Relaxed point defects in SnTi2O6 (Pnnm)

Each is one defect in a periodic cell, named by the atoms that it adds and removes. Nearby atoms may have rearranged, and its site needn't be the most stable one. Unless it was free, the lattice is the bulk crystal's, which may come from another functional.

One interstitial Ti atom (O84Sn14Ti29, charge +4), loosely relaxed in r2SCAN:
127
Lattice="0 -9.3121 -3.0334 0 4.6561 -9.1002 13.9766 -4.6561 3.0334" pbc="T T T"
O 0.956 -5.57 -10.591
O 3.759 -3.781 -10.605
Ti 2.397 -2.532 -10.503
Sn 13.962 -9.262 -9.068
O 10.663 -7.917 -9.086
O 3.246 -6.071 -9.107
O 7.951 -6.066 -9.116
Ti 4.636 -4.675 -9.062
Ti 9.151 -4.614 -9.13
O 6 -3.269 -9.108
O 1.439 -3.233 -9.052
O 3.266 -1.471 -9.08
Ti 4.514 0.016 -9.09
O 1.421 1.536 -9.148
O 10.399 -5.447 -7.666
O 12.829 -3.75 -7.651
O 8.423 -8.457 -7.582
Ti 11.558 -7.127 -7.553
Sn 6.977 -6.96 -7.576
Ti 2.4 -6.897 -7.616
O 5.507 -5.499 -7.562
O 3.69 -3.772 -7.564
O 8.411 -3.807 -7.575
Sn 6.913 -2.327 -7.573
O 0.953 -0.898 -7.642
O 5.49 -0.82 -7.607
O 3.692 0.91 -7.598
O 8.397 0.857 -7.582
Ti 2.276 2.328 -7.604
O 12.973 -8.413 -7.519
O 0.965 -5.589 -7.499
Ti 2.284 -2.29 -7.539
Ti 11.583 -2.115 -7.514
Sn 13.952 -4.64 -6.2
Ti 9.351 -9.378 -6.131
O 1.453 -7.873 -6.093
O 6.035 -7.892 -6.051
O 12.516 -6.155 -6.072
O 3.282 -6.132 -6.064
O 8.028 -6.052 -6.095
Ti 9.434 -4.664 -6.115
Ti 4.505 -4.615 -6.074
O 10.675 -3.164 -6.07
O 3.256 -1.405 -6.092
O 7.931 -1.397 -6.086
O 12.512 -1.429 -6.062
Ti 9.264 0.004 -6.085
Ti 4.629 0.066 -6.099
O 5.994 1.417 -6.062
O 1.447 1.511 -6.084
Sn 13.947 -9.358 -5.992
O 10.686 -7.881 -6.039
O 5.927 -3.238 -6.042
O 1.418 -3.128 -6.019
O 10.245 -10.194 -4.552
Ti 2.366 -7.206 -4.633
Sn 7.036 -6.95 -4.56
Ti 11.642 -6.993 -4.587
O 5.557 -5.48 -4.567
O 10.254 -5.524 -4.563
O 8.442 -3.788 -4.573
O 12.98 -3.704 -4.64
Sn 6.978 -2.323 -4.565
Ti 2.371 -2.102 -4.575
O 0.974 -0.829 -4.601
O 5.535 -0.832 -4.57
O 3.739 0.916 -4.557
O 8.455 -8.455 -4.524
O 3.76 -8.444 -4.548
O 12.988 -8.389 -4.471
O 1.067 -5.631 -4.543
Ti 11.556 -2.389 -4.519
O 10.224 -0.895 -4.549
O 3.556 -3.84 -4.439
Ti 9.372 -9.264 -3.127
Ti 9.324 -4.618 -3.118
Sn 13.957 -4.58 -3.099
Ti 4.68 0.051 -3.1
O 12.503 -10.801 -3.007
O 8.02 -10.71 -2.994
Ti 4.721 -9.311 -3.042
O 1.495 -7.87 -3.012
O 6.014 -7.88 -3.047
O 10.689 -7.823 -3.024
O 3.301 -6.137 -3.02
O 12.518 -6.079 -3.043
O 7.956 -6.018 -3.023
Sn 1.905 -4.692 -3.016
Ti 4.839 -4.687 -3.044
O 6.01 -3.221 -3.022
O 10.701 -3.22 -3.037
O 1.327 -2.861 -3.04
O 12.49 -1.485 -3.022
O 3.305 -1.361 -3.041
O 7.957 -1.387 -3.041
Sn 13.965 -9.309 -2.898
Ti 11.547 -6.796 -1.607
O 3.541 -3.83 -1.637
Ti 11.523 -11.764 -1.543
O 5.541 -10.158 -1.507
O 8.428 -8.454 -1.538
Sn 6.976 -6.968 -1.515
O 1.06 -5.632 -1.499
O 5.526 -5.486 -1.499
O 10.202 -5.51 -1.509
O 8.42 -3.782 -1.528
O 12.969 -3.706 -1.541
Sn 7.006 -2.289 -1.493
Ti 11.638 -2.292 -1.489
Ti 2.415 -2.091 -1.476
O 0.994 -0.825 -1.504
O 5.563 -0.829 -1.508
O 12.851 -8.402 -1.444
O 10.45 -10.097 -1.319
O 12.563 -10.945 0.039
Ti 12.033 -9.211 -0.015
O 10.674 -7.839 0.003
O 7.939 -6.055 0.016
O 12.468 -6.075 -0.004
Ti 9.255 -4.64 -0.043
Sn 13.932 -4.647 -0.018
O 5.941 -3.236 -0.037
O 10.662 -3.207 0.005
O 3.279 -1.401 0.023
O 10.2 -5.509 1.509
O 12.968 -3.731 1.523
Sn 6.946 -2.343 1.491

One interstitial Sn atom (O84Sn15Ti28, charge +4), loosely relaxed in r2SCAN:
127
Lattice="0 -9.3121 -3.0334 0 4.6561 -9.1002 13.9766 -4.6561 3.0334" pbc="T T T"
O 0.949 -5.589 -10.605
O 3.752 -3.719 -10.599
O 1.006 -0.952 -10.527
O 10.696 -7.871 -9.099
O 3.224 -6.054 -9.102
O 7.881 -6.136 -9.103
Sn 0.014 -4.674 -9.073
Ti 4.559 -4.666 -9.066
Sn 8.895 -4.466 -9.104
O 6.088 -3.331 -9.1
O 1.446 -3.2 -9.102
O 3.223 -1.422 -9.076
Ti 4.519 0.033 -9.104
O 1.392 1.498 -9.124
O 10.394 -5.424 -7.728
O 8.43 -8.445 -7.567
O 12.971 -8.424 -7.567
Sn 6.905 -7.013 -7.562
Ti 2.357 -6.939 -7.592
O 5.496 -5.508 -7.569
O 3.707 -3.738 -7.595
Ti 2.299 -2.325 -7.611
Sn 6.857 -2.26 -7.56
O 0.92 -0.936 -7.608
O 5.454 -0.815 -7.599
O 3.681 0.933 -7.583
O 8.398 0.855 -7.59
Ti 2.305 2.319 -7.617
Sn 6.89 2.307 -7.609
Ti 11.563 -7.194 -7.497
O 0.929 -5.599 -7.543
Ti 11.593 -2.118 -7.505
O 8.342 -3.7 -7.389
Ti 9.318 -9.411 -6.113
O 1.458 -7.837 -6.069
O 12.458 -6.154 -6.076
O 3.247 -6.08 -6.077
O 8.002 -6.056 -6.1
Sn 13.906 -4.655 -6.09
Ti 4.576 -4.638 -6.065
O 5.933 -3.228 -6.05
O 10.726 -3.201 -6.084
O 12.529 -1.452 -6.068
O 3.213 -1.408 -6.093
Sn 0.025 0.039 -6.085
Ti 4.547 0.04 -6.066
O 5.97 1.376 -6.067
O 1.441 1.502 -6.072
O 5.998 -7.924 -6.036
O 10.669 -7.888 -6.04
O 1.39 -3.171 -6.041
O 7.889 -1.337 -6.047
Ti 9.245 0.013 -6.038
Ti 9.329 -4.629 -5.947
O 10.223 -10.202 -4.572
O 8.439 -8.43 -4.556
Ti 2.411 -7.029 -4.586
Sn 6.959 -6.933 -4.565
O 0.993 -5.611 -4.626
O 5.491 -5.479 -4.555
O 8.442 -3.754 -4.562
O 12.954 -3.722 -4.563
Ti 2.376 -2.277 -4.61
O 0.961 -0.918 -4.575
O 10.219 -0.89 -4.567
O 5.475 -0.834 -4.55
O 3.706 0.929 -4.551
O 3.712 -8.402 -4.548
O 12.958 -8.38 -4.538
Ti 11.598 -6.996 -4.542
O 10.226 -5.538 -4.519
O 3.688 -3.731 -4.549
Ti 11.548 -2.399 -4.53
Sn 6.901 -2.314 -4.543
Ti 9.316 -9.268 -3.171
O 5.956 -7.874 -3.072
Sn 0.03 0.001 -3.052
Ti 4.581 0.015 -3.052
O 12.456 -10.809 -3.027
O 7.992 -10.721 -3.008
Sn 0.047 -9.291 -3.028
Ti 4.644 -9.305 -3.029
Sn 13.904 -9.314 -3.005
O 10.724 -7.858 -3.011
O 1.456 -7.818 -3.024
O 12.524 -6.111 -3.027
O 3.2 -6.04 -3.033
O 7.902 -5.975 -3.039
Sn 0.375 -4.678 -3.024
Ti 9.296 -4.653 -2.996
Ti 4.556 -4.619 -3.049
O 5.993 -3.263 -3.018
O 10.679 -3.211 -3.042
O 1.49 -3.08 -3.038
O 12.486 -1.467 -3.031
O 3.245 -1.377 -3.037
O 7.932 -1.395 -3.035
O 8.335 -8.358 -1.714
Ti 11.541 -11.853 -1.613
Ti 11.584 -6.805 -1.577
Ti 11.653 -2.312 -1.553
O 5.496 -10.161 -1.532
Ti 2.427 -7.016 -1.522
Sn 6.856 -6.913 -1.541
O 5.433 -5.49 -1.509
O 10.219 -5.517 -1.524
O 8.418 -3.787 -1.5
O 3.684 -3.717 -1.523
O 12.97 -3.727 -1.524
Sn 6.943 -2.306 -1.503
Ti 2.415 -2.235 -1.505
O 0.967 -0.913 -1.521
O 5.504 -0.841 -1.504
O 10.399 -10.088 -1.357
O 12.869 -8.514 -1.346
O 12.667 -10.865 0.016
Ti 11.564 -9.404 0.007
O 10.584 -7.762 -0.004
O 7.942 -6.081 -0.001
O 12.491 -6.108 -0.003
Ti 9.224 -4.656 0.02
O 5.97 -3.273 -0.024
O 10.657 -3.238 -0.015
O 3.222 -1.394 0.015
O 12.873 -8.511 1.353
O 10.221 -5.506 1.531
O 12.97 -3.764 1.51

One interstitial Sn atom (O84Sn15Ti28, charge +2), loosely relaxed in r2SCAN:
127
Lattice="0 -9.3121 -3.0334 0 4.6561 -9.1002 13.9766 -4.6561 3.0334" pbc="T T T"
O 0.95 -5.576 -10.637
O 5.545 -5.515 -10.604
Ti 2.448 -2.494 -10.454
O 1.054 -1.101 -10.331
O 10.64 -7.973 -9.105
O 3.254 -6.054 -9.122
O 7.974 -6.042 -9.111
Ti 4.667 -4.677 -9.066
Ti 9.281 -4.629 -9.095
O 6.004 -3.263 -9.107
O 3.316 -1.479 -9.057
Ti 4.571 0.027 -9.102
O 1.486 1.492 -9.113
O 1.527 -3.297 -9.035
Ti 2.423 -6.923 -7.655
O 8.414 -8.445 -7.571
O 13.004 -8.335 -7.557
Ti 11.511 -7.09 -7.576
Sn 7 -6.946 -7.584
O 0.948 -5.637 -7.603
O 10.24 -5.556 -7.569
O 5.53 -5.505 -7.6
O 3.74 -3.766 -7.56
O 8.464 -3.757 -7.622
Sn 6.948 -2.331 -7.58
O 0.946 -0.95 -7.555
O 5.519 -0.834 -7.582
O 3.732 0.928 -7.601
O 8.41 0.874 -7.582
Ti 2.313 2.331 -7.619
Ti 2.349 -2.315 -7.515
Ti 11.561 -2.087 -7.431
O 12.879 -3.531 -7.295
Sn 13.946 -9.341 -6.07
O 1.522 -7.973 -6.139
O 6.034 -7.883 -6.069
O 3.309 -6.146 -6.117
O 12.451 -6.102 -6.094
O 7.951 -5.991 -6.07
Ti 9.404 -4.661 -6.075
Ti 4.546 -4.624 -6.056
O 5.993 -3.289 -6.063
O 3.27 -1.38 -6.091
O 7.917 -1.4 -6.068
Ti 4.648 0.066 -6.115
O 6.019 1.416 -6.064
O 1.484 1.478 -6.101
Ti 9.299 -9.349 -6.015
O 10.677 -7.903 -6.044
Sn 13.96 -4.64 -6.038
O 1.5 -3.182 -6.044
O 10.639 -3.14 -6.02
O 12.423 -1.31 -6
Ti 9.27 -0.025 -5.991
O 1.071 -5.755 -4.835
Ti 2.379 -7.208 -4.703
O 8.424 -8.45 -4.557
O 13.005 -8.335 -4.58
Sn 7.001 -6.95 -4.554
Ti 11.604 -6.972 -4.622
O 10.21 -5.519 -4.572
O 3.693 -3.737 -4.557
Sn 6.953 -2.335 -4.554
Ti 2.442 -2.186 -4.562
O 0.948 -0.942 -4.58
O 5.534 -0.837 -4.569
O 3.771 0.928 -4.581
O 10.21 -10.21 -4.534
O 3.809 -8.389 -4.531
O 5.487 -5.523 -4.512
O 8.415 -3.78 -4.532
O 13.003 -3.649 -4.535
Ti 11.53 -2.358 -4.476
O 10.179 -0.902 -4.521
Sn 13.969 -9.303 -3.067
O 10.63 -7.807 -3.082
O 12.419 -5.986 -3.101
Ti 9.279 -4.61 -3.07
Ti 4.684 0.054 -3.106
O 12.459 -10.774 -3.021
O 7.943 -10.669 -3.03
Ti 4.709 -9.318 -3.044
Ti 9.364 -9.312 -3.024
Sn 0.002 -9.224 -3.032
O 6.047 -7.92 -3.036
O 1.488 -7.798 -3.04
O 7.942 -6.023 -3.027
O 3.082 -5.905 -3.012
Sn 1.278 -4.945 -3.029
Ti 4.676 -4.655 -3.031
Sn 13.973 -4.597 -3.03
O 5.971 -3.238 -3.027
O 10.691 -3.229 -3.015
O 1.583 -2.977 -3.022
O 7.925 -1.388 -3.038
O 12.462 -1.449 -3.002
O 3.315 -1.314 -3.03
O 12.896 -8.182 -1.815
Ti 11.497 -6.794 -1.683
Ti 11.474 -11.752 -1.548
O 10.232 -10.224 -1.541
O 3.796 -8.403 -1.532
O 8.468 -8.414 -1.485
Sn 6.976 -6.969 -1.515
O 5.483 -5.522 -1.545
O 10.152 -5.538 -1.501
O 8.402 -3.769 -1.528
O 3.697 -3.722 -1.504
O 12.994 -3.701 -1.498
Sn 6.965 -2.306 -1.507
Ti 11.625 -2.303 -1.479
Ti 2.469 -2.178 -1.48
O 0.976 -0.897 -1.49
O 5.539 -0.842 -1.52
O 12.346 -10.936 -0.012
Sn 12.711 -8.98 -0.007
O 10.88 -8.051 -0.025
O 12.465 -6.15 0.004
O 7.899 -6.015 0.003
Sn 13.937 -4.714 -0.007
Ti 9.239 -4.621 0.012
O 5.993 -3.267 -0.007
O 10.67 -3.258 -0.035
O 3.279 -1.366 0.035
O 10.142 -5.552 1.493
O 12.973 -3.719 1.486
Sn 6.983 -2.323 1.505

O in place of one Ti atom (O85Sn14Ti27, charge -2), loosely relaxed in r2SCAN:
126
Lattice="0 -9.3121 -3.0334 0 4.6561 -9.1002 13.9766 -4.6561 3.0334" pbc="T T T"
O 0.947 -5.589 -10.607
O 0.948 -0.954 -10.609
O 3.687 -3.639 -10.409
O 5.592 -5.665 -10.243
Ti 4.618 -4.691 -9.184
O 10.706 -7.884 -9.1
O 8.042 -6.098 -9.09
O 3.172 -6.048 -9.074
O 6.035 -3.271 -9.084
O 1.42 -3.155 -9.054
O 3.21 -1.347 -9.053
Sn 0.023 -0.007 -9.097
Ti 4.55 0.012 -9.118
O 1.445 1.459 -9.094
O 8.468 -8.452 -7.579
O 12.984 -8.366 -7.594
Ti 2.287 -6.974 -7.618
Sn 6.961 -6.968 -7.608
Ti 11.598 -6.976 -7.608
O 0.912 -5.579 -7.588
O 10.259 -5.546 -7.569
O 8.463 -3.795 -7.589
O 12.987 -3.724 -7.58
Ti 2.37 -2.326 -7.569
Sn 6.977 -2.328 -7.574
O 0.937 -0.948 -7.557
O 5.518 -0.865 -7.598
O 10.247 -0.919 -7.577
O 3.759 0.932 -7.575
Sn 6.996 2.281 -7.575
Ti 2.438 2.389 -7.624
O 5.506 -5.519 -7.506
O 3.725 -3.693 -7.52
Ti 9.352 -9.303 -6.099
Sn 13.961 -9.283 -6.071
O 6.038 -7.912 -6.093
O 10.717 -7.891 -6.069
O 1.386 -7.805 -6.107
O 12.493 -6.118 -6.058
O 3.181 -5.995 -6.083
O 7.986 -6.038 -6.104
Ti 4.548 -4.654 -6.123
Ti 9.357 -4.635 -6.086
O 6.025 -3.272 -6.058
O 10.709 -3.233 -6.06
O 12.503 -1.469 -6.065
O 3.228 -1.394 -6.055
O 7.967 -1.395 -6.057
Ti 4.633 -0.056 -6.079
Ti 9.352 -0.02 -6.07
O 1.449 -3.18 -6.038
O 6.098 1.277 -6.05
O 1.43 1.469 -6.048
O 3.638 -8.291 -4.798
O 10.231 -10.224 -4.55
O 8.46 -8.45 -4.556
Sn 7.007 -6.952 -4.605
Ti 11.608 -6.975 -4.575
O 0.922 -5.606 -4.557
O 12.981 -3.724 -4.552
Ti 11.627 -2.327 -4.57
O 5.491 -0.864 -4.561
O 10.248 -0.904 -4.558
O 3.726 0.958 -4.595
O 12.97 -8.371 -4.538
Ti 2.386 -6.986 -4.55
O 10.224 -5.573 -4.543
O 5.529 -5.514 -4.518
O 8.434 -3.808 -4.535
O 3.743 -3.726 -4.516
Ti 2.355 -2.348 -4.498
Sn 6.949 -2.319 -4.541
O 0.949 -0.942 -4.538
O 5.497 -9.446 -3.301
Ti 9.368 -9.318 -3.062
O 5.98 -7.976 -3.149
Ti 4.609 -4.672 -3.066
Ti 9.366 -4.656 -3.051
O 1.456 -3.186 -3.052
Ti 4.478 0.131 -3.071
O 12.483 -10.778 -3.039
O 7.998 -10.722 -3.009
Sn 0.011 -9.308 -3.032
Sn 13.964 -9.301 -3.02
O 1.473 -7.856 -3.037
O 10.71 -7.893 -3.027
O 3.241 -6.06 -3.048
O 7.924 -6.085 -3.027
O 12.49 -6.122 -3.031
Sn 0.023 -4.665 -3.023
Sn 13.972 -4.649 -3.024
O 6.001 -3.218 -2.99
O 10.7 -3.245 -3.036
O 12.486 -1.463 -3.036
O 3.269 -1.41 -3.019
O 7.982 -1.401 -3.043
O 5.713 -0.671 -1.551
Ti 11.601 -11.651 -1.528
O 10.254 -10.207 -1.522
O 8.436 -8.473 -1.516
O 12.979 -8.374 -1.498
Ti 2.437 -7.052 -1.524
Sn 6.961 -7.017 -1.512
Ti 11.603 -7.004 -1.536
O 5.506 -5.556 -1.526
O 10.237 -5.582 -1.522
O 3.736 -3.754 -1.517
O 8.472 -3.824 -1.516
O 12.958 -3.729 -1.518
Sn 7.058 -2.356 -1.5
Ti 11.597 -2.337 -1.523
O 0.955 -0.939 -1.523
Ti 2.423 -2.269 -1.436
O 12.489 -10.774 -0.003
Ti 9.348 -9.338 -0.024
O 10.713 -7.89 0.002
O 7.971 -6.059 -0.004
O 12.49 -6.12 0.009
Ti 9.383 -4.711 0.004
Sn 13.965 -4.65 -0.001
O 6.011 -3.244 -0.019
O 10.717 -3.242 0.001
O 3.203 -1.483 0.004
Ti 11.617 -7.021 1.489
O 8.471 -3.822 1.502
O 12.985 -3.721 1.525

O in place of one Ti atom (O85Sn14Ti27, charge -4), loosely relaxed in r2SCAN:
126
Lattice="0 -9.3121 -3.0334 0 4.6561 -9.1002 13.9766 -4.6561 3.0334" pbc="T T T"
Sn 0.009 -4.645 -12.124
O 0.857 -5.626 -10.58
O 0.965 -0.933 -10.603
O 5.619 -5.57 -10.392
O 3.704 -3.601 -10.392
Ti 4.681 -4.664 -9.229
O 10.727 -7.875 -9.095
O 8.035 -6.072 -9.082
O 3.223 -6.031 -9.12
O 6.074 -3.264 -9.065
O 1.426 -3.151 -9.05
Sn 0.06 0.022 -9.095
Ti 4.587 -0.019 -9.069
O 1.491 1.497 -9.094
O 3.213 -1.347 -9.047
Ti 11.624 -6.954 -7.657
O 8.488 -8.431 -7.569
O 12.993 -8.341 -7.582
Ti 2.379 -6.995 -7.609
Sn 6.982 -6.957 -7.583
O 0.942 -5.58 -7.59
O 10.257 -5.554 -7.557
O 8.476 -3.779 -7.572
O 13.013 -3.695 -7.573
Ti 2.411 -2.353 -7.578
Sn 6.99 -2.298 -7.575
O 0.957 -0.931 -7.562
O 5.528 -0.863 -7.594
Sn 6.987 2.314 -7.575
Ti 2.454 2.42 -7.622
O 5.529 -5.511 -7.541
O 3.744 -3.68 -7.525
O 3.735 0.862 -7.518
Ti 9.357 -9.309 -6.131
Sn 13.973 -9.274 -6.053
O 6.071 -7.916 -6.088
O 10.742 -7.884 -6.053
O 1.423 -7.805 -6.116
O 12.514 -6.094 -6.057
O 3.205 -5.988 -6.107
Sn 0.033 -4.651 -6.05
Ti 4.608 -4.661 -6.103
Ti 9.337 -4.655 -6.111
O 6.058 -3.266 -6.065
O 10.729 -3.229 -6.061
O 7.982 -1.369 -6.057
O 12.483 -1.439 -6.071
Sn 0.037 0.032 -6.065
Ti 9.38 0.001 -6.127
O 1.472 1.502 -6.087
O 7.975 -6.04 -6.036
O 1.46 -3.171 -6.029
O 3.238 -1.406 -6.024
Ti 4.589 0.014 -6.005
O 6.095 1.326 -6.045
O 3.691 -8.271 -4.771
O 8.497 -8.435 -4.56
Ti 2.46 -7.021 -4.561
Ti 11.62 -6.974 -4.622
O 5.505 -5.508 -4.583
O 8.485 -3.769 -4.559
O 13.01 -3.694 -4.555
Ti 11.61 -2.336 -4.62
O 5.516 -0.882 -4.557
O 10.264 -0.89 -4.56
O 3.746 0.97 -4.604
O 10.251 -10.214 -4.529
O 12.992 -8.354 -4.518
Sn 6.939 -6.991 -4.517
O 0.954 -5.587 -4.539
O 10.26 -5.549 -4.54
O 3.755 -3.707 -4.513
Ti 2.389 -2.329 -4.512
Sn 6.969 -2.313 -4.543
O 0.951 -0.927 -4.543
Ti 9.336 -9.299 -3.091
Ti 9.35 -4.676 -3.092
O 12.505 -10.755 -3.03
O 7.988 -10.701 -3.019
O 1.473 -7.854 -3.029
O 6.092 -7.926 -3.03
O 10.723 -7.875 -3.022
O 3.265 -6.079 -3.043
O 12.507 -6.093 -3.021
O 8.001 -5.992 -3.027
Ti 4.609 -4.656 -3.019
Sn 0.055 -4.639 -3.017
O 6.101 -3.345 -3.033
O 1.482 -3.157 -3.003
O 10.732 -3.214 -3.038
O 3.229 -1.386 -3.006
O 8.033 -1.417 -3.045
O 12.479 -1.424 -3.022
Ti 4.696 -0.01 -2.895
O 5.629 -0.91 -1.726
Ti 11.612 -11.631 -1.598
Ti 11.626 -6.985 -1.59
O 3.725 -3.811 -1.576
Ti 11.601 -2.308 -1.598
O 10.264 -10.212 -1.507
O 8.501 -8.44 -1.497
O 13.006 -8.352 -1.499
Ti 2.445 -7.034 -1.538
Sn 6.948 -7.008 -1.54
O 10.255 -5.551 -1.513
O 5.516 -5.519 -1.48
O 8.495 -3.767 -1.5
O 12.99 -3.695 -1.531
Sn 6.999 -2.333 -1.51
Ti 2.443 -2.23 -1.466
O 0.864 -0.967 -1.543
Ti 9.371 -9.323 -0.054
Ti 9.361 -4.669 -0.064
O 12.504 -10.74 0.012
O 10.733 -7.892 0.013
O 12.48 -6.089 -0.001
O 7.978 -6.042 -0.024
Sn 13.973 -4.621 -0.011
O 6.054 -3.292 0.003
O 10.737 -3.232 0.012
O 3.79 -1.914 -0.022
O 2.8 -0.888 0.029
Ti 11.625 -6.993 1.449
O 10.244 -5.563 1.521
O 8.482 -3.788 1.513
O 13 -3.688 1.528

O in place of one Ti atom (O85Sn14Ti27, charge -1, atomic moments summing to 0.9 μB), loosely relaxed in r2SCAN:
126
Lattice="0 -9.3121 -3.0334 0 4.6561 -9.1002 13.9766 -4.6561 3.0334" pbc="T T T"
O 0.952 -5.591 -10.609
O 0.951 -0.952 -10.61
O 5.605 -5.619 -10.379
O 3.702 -3.653 -10.435
Ti 4.602 -4.66 -9.208
O 10.712 -7.888 -9.094
O 3.204 -6.055 -9.089
O 8.022 -6.087 -9.091
O 6.043 -3.268 -9.082
O 1.429 -3.162 -9.067
O 3.219 -1.369 -9.064
Sn 0.023 -0.008 -9.094
Ti 4.55 0.003 -9.124
O 1.445 1.459 -9.094
O 8.459 -8.453 -7.576
O 12.985 -8.361 -7.596
Ti 2.276 -6.951 -7.629
Sn 6.956 -6.973 -7.61
Ti 11.6 -6.976 -7.613
O 0.917 -5.569 -7.593
O 10.255 -5.545 -7.571
O 8.467 -3.792 -7.584
O 3.731 -3.707 -7.551
O 12.993 -3.724 -7.579
Ti 2.364 -2.325 -7.57
Sn 6.976 -2.345 -7.551
O 0.945 -0.948 -7.56
O 5.524 -0.876 -7.593
O 10.253 -0.921 -7.563
O 3.749 0.914 -7.582
Sn 7.009 2.273 -7.574
Ti 2.433 2.387 -7.634
O 5.51 -5.526 -7.536
Ti 9.356 -9.301 -6.09
Sn 13.961 -9.282 -6.078
O 6.036 -7.93 -6.078
O 10.715 -7.892 -6.067
O 1.393 -7.804 -6.113
O 12.493 -6.116 -6.057
O 3.186 -6.001 -6.09
O 7.981 -6.033 -6.112
Ti 4.56 -4.663 -6.145
Ti 9.355 -4.63 -6.091
O 10.715 -3.233 -6.054
O 12.502 -1.466 -6.06
O 3.237 -1.405 -6.059
Ti 4.635 -0.064 -6.105
Sn 0.003 0.005 -6.058
Ti 9.348 -0.023 -6.063
O 6.059 1.322 -6.061
O 1.434 1.474 -6.052
O 6.023 -3.284 -6.039
O 1.459 -3.189 -6.044
O 7.965 -1.399 -6.04
O 3.645 -8.294 -4.802
Ti 2.381 -6.988 -4.567
Ti 11.612 -6.976 -4.579
Sn 7.017 -6.942 -4.61
O 0.926 -5.608 -4.56
Ti 11.634 -2.323 -4.579
O 5.497 -0.855 -4.571
O 3.709 0.956 -4.599
O 10.224 -10.228 -4.549
O 8.461 -8.435 -4.548
O 12.976 -8.369 -4.541
O 10.22 -5.576 -4.545
O 5.521 -5.542 -4.515
O 8.433 -3.803 -4.522
O 3.748 -3.738 -4.528
O 12.986 -3.724 -4.548
Ti 2.359 -2.352 -4.504
Sn 6.939 -2.315 -4.526
O 0.958 -0.945 -4.54
O 10.235 -0.913 -4.535
O 5.321 -9.318 -3.277
Ti 9.369 -9.31 -3.062
O 6.031 -8.06 -3.112
Ti 4.594 -4.677 -3.069
Ti 9.389 -4.648 -3.06
O 1.466 -3.189 -3.052
Ti 4.462 0.147 -3.123
O 12.484 -10.774 -3.039
O 7.97 -10.71 -3.018
Sn 0.013 -9.311 -3.03
Sn 13.967 -9.298 -3.021
O 1.47 -7.851 -3.035
O 10.715 -7.901 -3.028
O 3.234 -6.068 -3.042
O 7.909 -6.103 -3.022
O 12.493 -6.12 -3.032
Sn 0.028 -4.661 -3.026
O 10.707 -3.252 -3.033
O 5.979 -3.21 -2.975
O 12.488 -1.46 -3.028
O 3.285 -1.414 -3.017
O 7.93 -1.374 -3.008
Ti 11.605 -11.654 -1.528
O 10.242 -10.214 -1.521
O 8.44 -8.459 -1.515
O 12.988 -8.37 -1.5
Ti 2.404 -7.038 -1.532
Sn 6.996 -6.976 -1.463
Ti 11.613 -7.007 -1.543
O 5.509 -5.562 -1.528
O 10.239 -5.592 -1.519
O 8.486 -3.85 -1.511
O 3.733 -3.766 -1.515
O 12.964 -3.73 -1.518
Sn 7.08 -2.41 -1.49
Ti 11.609 -2.334 -1.525
O 0.96 -0.936 -1.524
Ti 2.418 -2.271 -1.444
O 5.666 -0.624 -1.382
O 12.488 -10.77 -0.003
Ti 9.352 -9.344 -0.026
O 10.719 -7.896 0.004
O 7.979 -6.054 0.041
O 12.493 -6.12 0.008
Ti 9.411 -4.719 0.009
Sn 13.971 -4.652 -0.004
O 6.02 -3.262 -0.014
O 10.719 -3.248 0.005
O 3.212 -1.486 -0.003
Ti 11.621 -7.023 1.48
O 8.483 -3.82 1.517
O 12.99 -3.718 1.524
